Relaxed surfaces of Rb2NiAs2 (Cmcm)

Miller indices refer to the conventional cell with roughly a = 6.9 Å, b = 14.3 Å, c = 5.9 Å. A slab's termination, or an adsorbate's site, needn't be the most stable one. Unless it was free, the lattice is the bulk crystal's, which may come from another functional.

A (010) slab (8 As, 4 Ni and 8 Rb atoms), relaxed in r2SCAN:
20
Lattice="5.9184 0 0 0 6.8818 0 0 0 28.9847" pbc="T T F"
Rb 1.48 0 8.023
As 4.439 1.208 9.548
As 4.439 5.674 9.548
Rb 1.48 3.441 9.698
Ni 0.002 0 10.922
Ni 2.957 0 10.922
Rb 4.439 3.441 12.244
As 1.48 1.206 12.297
As 1.48 5.675 12.297
Rb 4.439 0 13.899
Rb 1.48 3.441 15.086
Rb 1.48 0 16.74
As 4.439 2.234 16.688
As 4.439 4.647 16.688
Ni 2.961 3.441 18.062
Ni 5.916 3.441 18.062
Rb 4.439 0 19.286
As 1.48 2.233 19.437
As 1.48 4.649 19.437
Rb 4.439 3.441 20.962

A (110) slab (12 As, 6 Ni and 12 Rb atoms), relaxed in r2SCAN:
30
Lattice="5.9184 0 0 0 7.9189 0 0 0 33.3514" pbc="T T F"
Rb 4.439 0.645 8.176
As 4.439 3.852 8.842
Rb 1.48 5.466 8.933
As 1.48 1.385 9.822
Ni 2.971 3.064 10.514
Ni 5.906 3.064 10.514
As 4.439 4.815 11.04
Rb 4.439 0.336 11.823
As 1.48 2.217 12.111
Rb 1.48 5.661 12.955
Rb 4.439 3.317 14.159
As 4.439 6.699 15.005
Rb 1.48 0.733 15.371
As 1.48 4.231 16.163
Ni 0 5.981 16.676
Ni 2.959 5.981 16.676
As 4.439 7.73 17.188
Rb 4.439 3.309 17.98
As 1.48 5.262 18.347
Rb 1.48 0.725 19.193
Rb 4.439 6.3 20.397
As 4.439 1.826 21.241
Rb 1.48 3.706 21.529
As 1.48 7.146 22.311
Ni 0.012 0.979 22.838
Ni 2.947 0.979 22.838
As 4.439 2.657 23.529
Rb 4.439 6.495 24.419
As 1.48 0.19 24.509
Rb 1.48 3.397 25.175

A (100) slab (12 As, 6 Ni and 12 Rb atoms), relaxed in r2SCAN:
30
Lattice="5.9184 0 0 0 14.2645 0 0 0 25.1971" pbc="T T F"
As 4.439 1.147 7.994
As 1.48 13.117 7.994
Rb 1.48 2.642 8.273
Rb 4.439 11.622 8.273
Ni 0 0 9.386
Ni 2.959 0 9.386
Rb 4.439 5.411 9.465
Rb 1.48 8.853 9.465
As 4.439 1.518 10.399
As 1.48 12.746 10.399
As 1.48 5.796 11.368
As 4.439 8.468 11.368
Rb 1.48 1.345 12.599
Rb 4.439 4.06 12.599
Ni 0 7.132 12.599
Ni 2.959 7.132 12.599
Rb 1.48 10.205 12.599
Rb 4.439 12.92 12.599
As 1.48 5.796 13.829
As 4.439 8.468 13.829
As 4.439 1.518 14.798
As 1.48 12.746 14.798
Rb 4.439 5.411 15.732
Rb 1.48 8.853 15.732
Ni 0 0 15.811
Ni 2.959 0 15.811
Rb 1.48 2.642 16.925
Rb 4.439 11.622 16.925
As 4.439 1.147 17.203
As 1.48 13.117 17.203
